Relaxed structures: Fd-3m ZnFe2O4(100) on Fdd2 Ba3P4(110)

2 cells of ZnFe2O4(100) on 1 of Ba3P4(110), with [011] along [001]; the film is strained by +4.0% and −1.3% in the plane and −2.2% along its normal. The learned potential PET-MAD placed the film on the substrate, for up to three pairs of terminations. DFT then relaxed up to 6 Å on each side of the interface, with the rest of the substrate held and the rest of the film rigid, and the same atoms of each slab alone.

The interface (24 Ba, 44 Fe, 88 O, 32 P and 22 Zn atoms), relaxed in r2SCAN+rVV10:
210
Lattice="6.1838 0 0 0 11.7431 0 0 0 60.48" pbc="T T F"
P 0.297 8.518 7.432
Ba 0.134 11.534 8.144
Ba 1.533 5.775 8.155
P 6.12 2.965 9.057
P 4.807 4.76 9.113
P 1.632 8.858 9.128
Ba 4.671 8.109 9.956
Ba 3.097 2.466 10.307
P 4.7 11.541 10.794
P 6.155 1.508 10.853
P 1.533 7.465 10.978
Ba 1.596 10.559 11.934
Ba 0.042 4.645 12.027
P 0.13 7.81 12.68
P 3.222 3.838 13.148
Ba 3.145 7.019 13.786
Ba 4.691 1.049 13.907
P 1.676 0.127 14.906
P 4.6 4.169 14.858
P 3.054 10.128 14.929
Ba 1.549 3.485 15.788
Ba 0.003 9.356 15.788
P 3.054 8.584 16.647
P 4.6 2.8 16.719
P 1.676 6.842 16.671
Ba 4.691 5.92 17.67
Ba 3.145 11.694 17.791
P 3.222 3.132 18.429
P 0.13 10.903 18.897
Ba 0.053 2.341 19.535
Ba 1.599 8.114 19.656
P 1.508 11.234 20.607
P 6.146 5.45 20.678
P 4.768 7.192 20.655
Ba 3.095 4.678 21.537
Ba 4.641 10.55 21.537
P 4.768 2.164 22.42
P 6.146 3.906 22.396
P 1.508 9.865 22.468
Ba 1.599 1.242 23.419
Ba 0.053 7.016 23.54
P 0.13 10.197 24.178
P 3.148 6.25 24.699
Ba 3.163 9.438 25.301
Ba 4.723 3.434 25.354
P 3.139 0.822 26.341
P 1.756 2.569 26.349
P 4.491 6.555 26.408
Ba 0.126 0.168 27.477
Ba 1.405 5.893 27.589
P 4.412 4.947 28.04
P 3.351 11.051 28.045
P 1.907 9.442 28.375
Ba 4.805 8.234 29.28
Ba 2.974 2.203 29.435
O 0.823 0.615 29.938
P 3.64 5.326 29.97
O 0.588 6.606 30.103
O 0.861 3.438 30.161
Fe 1.371 10.639 30.395
Fe 1.347 5.061 30.734
O 0.062 9.489 30.804
Zn 0.463 1.939 31.381
Zn 0.613 7.842 31.653
O 2.214 10.787 32.159
O 4.927 1.915 32.301
O 2.272 1.98 32.394
O 2.118 4.982 32.478
O 4.945 7.787 32.495
O 2.325 7.873 32.518
Fe 3.577 0.43 32.604
Fe 3.702 3.486 32.623
O 4.954 4.891 32.599
Fe 3.66 6.269 32.566
O 4.866 10.827 32.582
Fe 3.702 9.37 32.65
Zn 0.491 10.771 33.386
Zn 0.463 4.912 33.577
O 0.526 0.623 34.54
O 3.539 0.649 34.506
Fe 1.992 1.987 34.51
Fe 5.107 1.954 34.5
O 3.525 3.28 34.549
O 3.577 6.524 34.536
Fe 2.048 7.849 34.544
O 0.51 9.178 34.543
O 0.464 3.266 34.57
O 0.509 6.549 34.592
Fe 5.13 7.841 34.555
O 3.573 9.183 34.567
Zn 3.568 4.902 35.647
Zn 3.57 10.802 35.67
Fe 0.477 0.515 36.591
O 1.874 1.981 36.552
O 5.264 1.983 36.552
Fe 0.477 3.451 36.588
O 1.874 4.917 36.626
O 5.264 4.919 36.626
Fe 0.477 6.386 36.591
O 1.874 7.853 36.552
O 5.264 7.855 36.552
Fe 0.477 9.322 36.588
O 1.874 10.789 36.626
O 5.264 10.791 36.626
Zn 3.569 1.982 37.598
Zn 3.569 7.854 37.598
O 0.478 0.321 38.59
O 0.477 3.643 38.59
Fe 2.024 4.918 38.636
Fe 5.116 4.917 38.636
O 0.478 6.193 38.59
O 0.477 9.514 38.59
Fe 2.024 10.789 38.636
Fe 5.116 10.789 38.636
O 3.571 0.321 38.683
O 3.568 3.643 38.682
O 3.571 6.193 38.683
O 3.568 9.514 38.682
Zn 0.477 1.982 39.674
Zn 0.477 7.854 39.674
O 2.172 4.919 40.646
O 4.966 4.917 40.646
O 2.172 10.791 40.646
O 4.966 10.789 40.646
Fe 3.569 0.515 40.682
O 2.172 1.983 40.719
O 4.966 1.982 40.719
Fe 3.569 3.451 40.685
Fe 3.569 6.386 40.682
O 2.172 7.855 40.719
O 4.966 7.853 40.719
Fe 3.569 9.322 40.685
Zn 0.477 4.918 41.692
Zn 0.477 10.79 41.692
O 3.569 0.707 42.684
Fe 2.024 1.981 42.73
Fe 5.116 1.982 42.729
O 3.57 3.257 42.684
O 3.569 6.579 42.684
Fe 2.024 7.853 42.73
Fe 5.116 7.853 42.729
O 3.57 9.128 42.684
O 0.476 0.707 42.776
O 0.479 3.257 42.776
O 0.476 6.579 42.776
O 0.479 9.129 42.776
Zn 3.57 4.918 43.768
Zn 3.57 10.79 43.768
O 1.874 1.981 44.74
O 5.264 1.983 44.74
O 1.874 7.853 44.74
O 5.264 7.855 44.74
Fe 0.477 0.515 44.778
Fe 0.477 3.451 44.776
O 1.874 4.917 44.813
O 5.264 4.919 44.813
Fe 0.477 6.386 44.778
Fe 0.477 9.322 44.776
O 1.874 10.789 44.813
O 5.264 10.791 44.813
Zn 3.569 1.982 45.785
Zn 3.569 7.854 45.785
O 0.478 0.321 46.778
O 0.477 3.643 46.777
Fe 2.024 4.918 46.823
Fe 5.116 4.917 46.824
O 0.478 6.193 46.778
O 0.477 9.514 46.777
Fe 2.024 10.789 46.823
Fe 5.116 10.789 46.824
O 3.571 0.321 46.87
O 3.568 3.643 46.87
O 3.571 6.193 46.87
O 3.568 9.514 46.87
Zn 0.478 1.981 47.808
Zn 0.478 7.853 47.808
Fe 3.573 0.509 48.842
O 2.193 1.981 48.839
O 4.949 1.985 48.842
Fe 3.568 3.45 48.838
O 2.2 4.919 48.791
O 4.942 4.915 48.79
Fe 3.573 6.38 48.842
O 2.193 7.852 48.839
O 4.949 7.857 48.842
Fe 3.568 9.321 48.838
O 2.2 10.79 48.791
O 4.942 10.787 48.79
Zn 0.478 4.954 49.775
Zn 0.478 10.825 49.775
O 3.57 0.71 50.813
Fe 1.974 1.969 50.764
Fe 5.165 1.976 50.767
O 3.566 3.221 50.796
O 3.57 6.582 50.813
Fe 1.974 7.84 50.764
Fe 5.165 7.848 50.767
O 3.566 9.093 50.796
O 0.474 0.733 50.924
O 0.474 6.604 50.924
O 0.481 3.294 50.993
O 0.481 9.166 50.993
Zn 3.566 4.902 51.997
Zn 3.566 10.774 51.997
Fe 0.474 4.666 52.638
Fe 0.474 10.538 52.638
O 2.096 4.828 53.096
O 5.033 4.768 53.098
O 5.033 10.639 53.098
O 2.096 10.7 53.096

The strained slab of Fd-3m ZnFe2O4(100) alone (44 Fe, 88 O and 22 Zn atoms), relaxed in r2SCAN+rVV10:
154
Lattice="6.1838 0 0 0 11.7431 0 0 0 35.84" pbc="T T F"
O 0.96 0.636 6.429
O 0.942 6.506 6.429
O 0.098 3.525 6.717
O 0.1 9.403 6.724
Fe 1.207 4.845 6.812
Fe 1.219 10.716 6.807
Zn 0.447 1.942 7.64
Zn 0.446 7.816 7.643
O 2.158 4.874 8.543
O 2.159 10.745 8.544
Fe 3.531 0.41 8.834
O 4.914 1.906 8.773
O 2.237 1.976 8.778
Fe 3.654 3.439 8.839
O 4.829 4.91 8.762
Fe 3.531 6.28 8.834
O 2.236 7.847 8.778
O 4.913 7.778 8.774
Fe 3.654 9.311 8.84
O 4.828 10.782 8.765
Zn 0.409 4.862 9.661
Zn 0.41 10.733 9.659
Fe 1.982 1.955 10.745
Fe 1.982 7.826 10.745
O 0.463 0.598 10.806
O 3.521 0.613 10.779
Fe 5.113 1.899 10.779
O 0.459 3.267 10.81
O 3.569 3.264 10.772
O 0.463 6.47 10.806
O 3.521 6.484 10.779
Fe 5.112 7.77 10.78
O 0.459 9.138 10.809
O 3.568 9.135 10.773
Zn 3.554 4.87 11.89
Zn 3.554 10.742 11.89
Fe 0.462 0.464 12.83
O 1.859 1.931 12.791
O 5.249 1.933 12.791
Fe 0.463 3.4 12.827
Fe 0.462 6.336 12.83
O 1.859 7.802 12.791
O 5.249 7.804 12.791
Fe 0.463 9.272 12.827
O 1.859 4.867 12.864
O 5.249 4.869 12.864
O 1.859 10.738 12.864
O 5.249 10.74 12.864
Zn 3.554 1.932 13.837
Zn 3.554 7.803 13.837
O 0.463 0.271 14.829
O 0.462 3.592 14.829
O 0.463 6.142 14.829
O 0.462 9.464 14.829
O 3.555 0.271 14.922
O 3.553 3.592 14.921
Fe 2.009 4.867 14.875
Fe 5.101 4.867 14.875
O 3.555 6.142 14.922
O 3.553 9.464 14.921
Fe 2.009 10.739 14.875
Fe 5.101 10.738 14.875
Zn 0.463 1.932 15.913
Zn 0.463 7.803 15.913
Fe 3.554 0.464 16.921
Fe 3.554 3.4 16.924
O 2.157 4.869 16.885
O 4.951 4.867 16.885
Fe 3.554 6.336 16.921
Fe 3.554 9.272 16.924
O 2.157 10.74 16.885
O 4.951 10.738 16.885
O 2.158 1.933 16.958
O 4.951 1.931 16.958
O 2.158 7.804 16.958
O 4.951 7.803 16.958
Zn 0.462 4.867 17.93
Zn 0.462 10.739 17.93
O 3.554 0.656 18.922
O 3.555 3.206 18.923
O 3.554 6.528 18.922
O 3.555 9.078 18.923
O 0.461 0.656 19.015
Fe 2.009 1.931 18.969
Fe 5.101 1.931 18.968
O 0.464 3.207 19.015
O 0.461 6.528 19.015
Fe 2.009 7.802 18.969
Fe 5.101 7.803 18.968
O 0.464 9.078 19.015
Zn 3.554 4.867 20.007
Zn 3.554 10.739 20.007
Fe 0.462 0.464 21.017
O 1.859 1.931 20.979
O 5.249 1.933 20.979
Fe 0.463 3.4 21.014
Fe 0.462 6.336 21.017
O 1.859 7.802 20.979
O 5.249 7.804 20.979
Fe 0.463 9.272 21.014
O 1.859 4.867 21.052
O 5.249 4.869 21.052
O 1.859 10.738 21.052
O 5.249 10.74 21.052
Zn 3.554 1.932 22.024
Zn 3.554 7.803 22.024
O 0.463 0.271 23.017
O 0.462 3.592 23.016
O 0.463 6.142 23.017
O 0.462 9.464 23.016
O 3.555 0.271 23.109
O 3.553 3.592 23.109
Fe 2.009 4.867 23.062
Fe 5.101 4.867 23.063
O 3.555 6.142 23.109
O 3.553 9.464 23.109
Fe 2.009 10.739 23.062
Fe 5.101 10.738 23.063
Zn 0.463 1.931 24.047
Zn 0.463 7.802 24.047
O 2.184 4.868 25.03
O 4.927 4.865 25.029
O 2.184 10.74 25.03
O 4.927 10.736 25.029
Fe 3.558 0.458 25.081
O 2.178 1.93 25.078
O 4.934 1.935 25.081
Fe 3.553 3.399 25.077
Fe 3.558 6.33 25.081
O 2.178 7.801 25.078
O 4.934 7.806 25.081
Fe 3.553 9.271 25.077
Zn 0.463 4.903 26.013
Zn 0.463 10.775 26.013
Fe 1.959 1.918 27.003
Fe 5.15 1.926 27.006
O 3.551 3.171 27.035
Fe 1.959 7.79 27.003
Fe 5.15 7.797 27.006
O 3.551 9.042 27.035
O 3.555 0.66 27.052
O 3.555 6.531 27.052
O 0.459 0.682 27.162
O 0.466 3.244 27.232
O 0.459 6.554 27.162
O 0.466 9.115 27.232
Zn 3.551 4.851 28.236
Zn 3.551 10.723 28.236
Fe 0.459 4.616 28.877
Fe 0.459 10.487 28.877
O 5.018 4.717 29.337
O 2.081 4.777 29.335
O 2.081 10.649 29.335
O 5.018 10.589 29.337

The interface (24 Ba, 44 Fe, 88 O, 32 P and 22 Zn atoms), relaxed in r2SCAN+rVV10:
210
Lattice="6.1838 0 0 0 11.7431 0 0 0 60.48" pbc="T T F"
P 0.297 8.518 7.369
Ba 1.533 5.775 8.093
Ba 0.134 11.534 8.082
P 6.12 2.965 8.995
P 4.807 4.76 9.051
P 1.632 8.858 9.066
Ba 4.671 8.109 9.894
Ba 3.097 2.466 10.245
P 4.7 11.541 10.732
P 6.155 1.508 10.791
P 1.533 7.465 10.916
Ba 1.596 10.559 11.872
Ba 0.042 4.645 11.965
P 0.13 7.81 12.618
P 3.222 3.838 13.085
Ba 3.145 7.019 13.724
Ba 4.691 1.049 13.845
P 1.676 0.127 14.844
P 4.6 4.169 14.796
P 3.054 10.128 14.867
Ba 1.549 3.485 15.726
Ba 0.003 9.356 15.726
P 1.676 6.842 16.609
P 3.054 8.584 16.585
P 4.6 2.8 16.657
Ba 4.691 5.92 17.608
Ba 3.145 11.694 17.728
P 3.222 3.132 18.367
P 0.13 10.903 18.835
Ba 0.053 2.341 19.473
Ba 1.599 8.114 19.593
P 1.508 11.234 20.545
P 6.146 5.45 20.616
P 4.768 7.192 20.593
Ba 3.095 4.678 21.475
Ba 4.641 10.55 21.475
P 6.146 3.906 22.334
P 4.768 2.164 22.358
P 1.508 9.865 22.405
Ba 1.599 1.242 23.357
Ba 0.053 7.016 23.477
P 0.13 10.197 24.116
P 3.162 6.235 24.66
Ba 3.158 9.427 25.212
Ba 4.717 3.418 25.278
P 3.073 0.86 26.296
P 1.694 2.581 26.324
P 4.559 6.562 26.323
Ba 1.495 5.856 27.561
Ba 0.131 0.254 27.744
P 3.257 11.031 27.892
P 4.524 4.969 27.957
P 1.801 9.406 28.284
Ba 4.984 8.239 29.159
Ba 3.198 2.309 29.335
P 3.901 5.367 29.94
O 1.272 0.643 30.037
O 1.131 3.537 30.105
O 0.839 6.718 30.12
Fe 2.301 10.819 30.256
O 3.977 9.943 30.489
Fe 1.628 5.141 30.722
Zn 0.868 2.025 31.413
Zn 0.958 7.742 31.745
O 5.345 2.147 32.316
O 2.691 2.237 32.346
Fe 4.086 9.685 32.346
O 2.513 11.087 32.292
O 2.429 5.271 32.434
O 5.357 8.082 32.4
Fe 4.12 3.729 32.522
O 5.313 5.198 32.529
O 2.655 8.1 32.488
Fe 3.971 0.654 32.619
Fe 3.981 6.535 32.574
O 5.33 11.111 32.552
Zn 0.889 11.105 33.42
Zn 0.795 5.214 33.576
O 3.968 9.469 34.431
O 3.93 0.944 34.499
O 0.912 0.96 34.538
Fe 2.392 2.3 34.473
Fe 5.479 2.278 34.451
O 0.85 3.573 34.538
O 3.909 3.586 34.489
O 3.974 6.822 34.498
O 0.859 6.878 34.541
Fe 2.441 8.209 34.505
Fe 5.485 8.188 34.519
O 0.871 9.476 34.529
Zn 3.954 5.188 35.604
Zn 3.958 11.06 35.602
O 2.259 2.288 36.512
O 5.65 2.29 36.512
Fe 0.863 3.757 36.548
O 2.259 8.159 36.512
O 5.65 8.161 36.512
Fe 0.863 9.629 36.548
Fe 0.863 0.821 36.551
O 2.26 5.224 36.585
O 5.65 5.226 36.585
Fe 0.863 6.693 36.551
O 2.26 11.095 36.585
O 5.65 11.097 36.585
Zn 3.954 2.289 37.558
Zn 3.954 8.16 37.558
O 0.862 3.949 38.55
O 0.862 9.821 38.55
O 0.864 0.627 38.55
O 3.956 0.628 38.642
O 3.954 3.949 38.642
Fe 2.409 5.224 38.596
Fe 5.501 5.224 38.596
O 0.864 6.499 38.55
O 3.956 6.499 38.642
O 3.954 9.821 38.642
Fe 2.409 11.095 38.596
Fe 5.501 11.095 38.596
Zn 0.863 2.289 39.634
Zn 0.863 8.16 39.634
Fe 3.955 0.821 40.642
Fe 3.955 3.757 40.645
O 2.558 5.226 40.606
O 5.351 5.223 40.606
Fe 3.955 6.693 40.642
Fe 3.955 9.629 40.645
O 2.558 11.097 40.606
O 5.351 11.095 40.606
O 2.558 2.29 40.679
O 5.351 2.288 40.679
O 2.558 8.161 40.679
O 5.351 8.159 40.679
Zn 0.863 5.224 41.652
Zn 0.863 11.096 41.652
O 3.954 1.014 42.643
O 3.956 3.563 42.644
O 3.954 6.885 42.643
O 3.956 9.435 42.644
O 0.862 1.014 42.736
Fe 2.409 2.288 42.69
Fe 5.501 2.288 42.689
O 0.864 3.564 42.736
O 0.862 6.885 42.736
Fe 2.409 8.159 42.69
Fe 5.501 8.16 42.689
O 0.864 9.435 42.736
Zn 3.955 5.224 43.728
Zn 3.955 11.096 43.728
Fe 0.863 0.821 44.738
O 2.259 2.288 44.7
O 5.65 2.29 44.7
Fe 0.863 3.757 44.735
Fe 0.863 6.693 44.738
O 2.259 8.159 44.7
O 5.65 8.161 44.7
Fe 0.863 9.629 44.735
O 2.26 5.224 44.773
O 5.65 5.226 44.773
O 2.26 11.095 44.773
O 5.65 11.097 44.773
Zn 3.954 2.289 45.745
Zn 3.954 8.16 45.745
O 0.864 0.627 46.738
O 0.862 3.949 46.737
O 0.864 6.499 46.738
O 0.862 9.821 46.737
O 3.956 0.628 46.83
O 3.954 3.949 46.83
Fe 2.409 5.224 46.783
Fe 5.501 5.224 46.784
O 3.956 6.499 46.83
O 3.954 9.821 46.83
Fe 2.409 11.095 46.783
Fe 5.501 11.095 46.784
Zn 0.935 2.289 47.809
Zn 0.935 8.16 47.809
O 5.329 2.254 48.728
O 2.593 5.227 48.748
O 5.317 5.241 48.735
O 5.329 8.125 48.728
O 2.593 11.098 48.748
O 5.317 11.113 48.735
Fe 3.933 0.813 48.798
Fe 3.951 3.745 48.79
Fe 3.933 6.685 48.798
Fe 3.951 9.617 48.79
O 2.613 2.28 48.925
O 2.613 8.152 48.925
Zn 0.872 5.349 49.728
Zn 0.872 11.22 49.728
Fe 5.626 2.257 50.603
Fe 5.626 8.129 50.603
O 4.105 3.554 50.722
O 4.105 9.426 50.722
O 4.058 0.955 50.843
O 0.772 3.671 50.765
O 4.058 6.827 50.843
O 0.772 9.543 50.765
O 0.896 1.072 50.851
O 0.896 6.944 50.851
Fe 2.453 2.278 50.994
Fe 2.453 8.15 50.994
Zn 4.541 5.171 51.75
Zn 4.541 11.042 51.75
Fe 0.916 3.953 52.674
Fe 0.916 9.825 52.674
O 2.339 2.934 52.769
O 2.339 8.806 52.769
O 5.694 4.828 53.172
O 5.694 10.7 53.172

The strained slab of Fd-3m ZnFe2O4(100) alone (44 Fe, 88 O and 22 Zn atoms), relaxed in r2SCAN+rVV10:
154
Lattice="6.1838 0 0 0 11.7431 0 0 0 36" pbc="T T F"
O 0.804 3.521 6.522
O 0.864 6.759 6.506
O 0.997 0.398 6.667
O 3.5 9.742 6.693
Fe 2.059 10.81 6.878
Fe 0.873 5.121 7.162
Zn 0.831 2.015 7.592
Zn 0.905 7.842 7.969
Fe 4.044 9.552 8.454
O 2.55 5.142 8.563
O 5.378 5.147 8.58
O 2.633 2.196 8.783
O 5.288 2.184 8.781
Fe 3.959 3.699 8.786
Fe 3.959 6.509 8.845
O 5.331 8.05 8.772
O 2.614 8.053 8.829
O 5.252 11.024 8.783
O 2.526 11.065 8.755
Fe 3.976 0.632 8.92
Zn 0.779 11.056 9.71
Zn 0.856 5.176 9.834
O 3.962 3.585 10.728
O 0.849 0.919 10.844
O 3.942 0.917 10.843
Fe 2.383 2.221 10.756
Fe 5.501 2.221 10.784
O 0.863 3.55 10.847
O 3.968 6.728 10.757
O 0.858 6.803 10.847
Fe 2.431 8.175 10.79
Fe 5.463 8.161 10.797
O 0.852 9.439 10.841
O 3.962 9.397 10.769
Zn 3.951 5.159 11.911
Zn 3.95 10.992 11.885
O 2.255 2.234 12.814
O 5.646 2.236 12.815
O 2.255 8.105 12.814
O 5.646 8.107 12.815
Fe 0.858 0.767 12.853
Fe 0.859 3.703 12.85
O 2.255 5.17 12.888
O 5.646 5.172 12.888
Fe 0.858 6.639 12.853
Fe 0.859 9.575 12.85
O 2.255 11.041 12.888
O 5.646 11.043 12.888
Zn 3.95 2.235 13.86
Zn 3.95 8.106 13.86
O 0.86 0.574 14.852
O 3.952 0.574 14.945
O 0.858 3.895 14.852
O 3.95 3.895 14.945
Fe 2.405 5.17 14.898
Fe 5.497 5.17 14.898
O 0.86 6.445 14.852
O 3.952 6.445 14.945
O 0.858 9.767 14.852
O 3.95 9.767 14.945
Fe 2.405 11.042 14.898
Fe 5.497 11.041 14.898
Zn 0.859 2.235 15.936
Zn 0.859 8.106 15.936
Fe 3.951 0.767 16.944
Fe 3.95 3.703 16.947
O 2.554 5.172 16.908
O 5.347 5.17 16.908
Fe 3.951 6.639 16.944
Fe 3.95 9.575 16.947
O 2.554 11.043 16.908
O 5.347 11.041 16.908
O 2.554 2.236 16.982
O 5.347 2.234 16.982
O 2.554 8.107 16.982
O 5.347 8.106 16.982
Zn 0.858 5.17 17.954
Zn 0.858 11.042 17.954
O 3.95 0.96 18.946
O 3.952 3.509 18.946
O 3.95 6.831 18.946
O 3.952 9.381 18.946
O 0.858 0.96 19.038
Fe 2.405 2.234 18.992
Fe 5.497 2.234 18.992
O 0.86 3.51 19.039
O 0.858 6.831 19.038
Fe 2.405 8.105 18.992
Fe 5.497 8.106 18.992
O 0.86 9.381 19.039
Zn 3.951 5.171 20.03
Zn 3.951 11.042 20.03
Fe 0.858 0.767 21.041
O 2.255 2.234 21.002
O 5.646 2.236 21.002
Fe 0.859 3.703 21.038
Fe 0.858 6.639 21.041
O 2.255 8.105 21.002
O 5.646 8.107 21.002
Fe 0.859 9.575 21.038
O 2.255 5.17 21.075
O 5.646 5.172 21.075
O 2.255 11.041 21.075
O 5.646 11.043 21.075
Zn 3.95 2.235 22.048
Zn 3.95 8.106 22.048
O 0.86 0.574 23.04
O 0.858 3.895 23.039
O 0.86 6.445 23.04
O 0.858 9.767 23.039
O 3.952 0.574 23.132
O 3.95 3.895 23.132
Fe 2.405 5.17 23.085
Fe 5.497 5.17 23.086
O 3.952 6.445 23.132
O 3.95 9.767 23.132
Fe 2.405 11.042 23.085
Fe 5.497 11.041 23.086
Zn 0.93 2.235 24.112
Zn 0.93 8.106 24.112
O 5.324 2.2 25.03
O 5.313 5.187 25.037
O 5.324 8.071 25.03
O 5.313 11.059 25.037
Fe 3.929 0.759 25.101
Fe 3.947 3.691 25.093
O 2.588 5.173 25.051
Fe 3.929 6.631 25.101
Fe 3.947 9.563 25.093
O 2.588 11.044 25.051
O 2.609 2.226 25.227
O 2.609 8.098 25.227
Zn 0.867 5.295 26.03
Zn 0.867 11.166 26.03
Fe 5.622 2.204 26.905
Fe 5.622 8.075 26.905
O 4.101 3.5 27.024
O 4.101 9.372 27.024
O 4.054 0.901 27.145
O 0.768 3.617 27.067
O 4.054 6.773 27.145
O 0.768 9.489 27.067
O 0.892 1.018 27.154
O 0.892 6.89 27.154
Fe 2.449 2.224 27.297
Fe 2.449 8.096 27.297
Zn 4.537 5.117 28.053
Zn 4.537 10.988 28.053
Fe 0.912 3.899 28.976
Fe 0.912 9.771 28.976
O 2.335 2.88 29.071
O 2.335 8.752 29.071
O 5.69 4.774 29.475
O 5.69 10.646 29.475
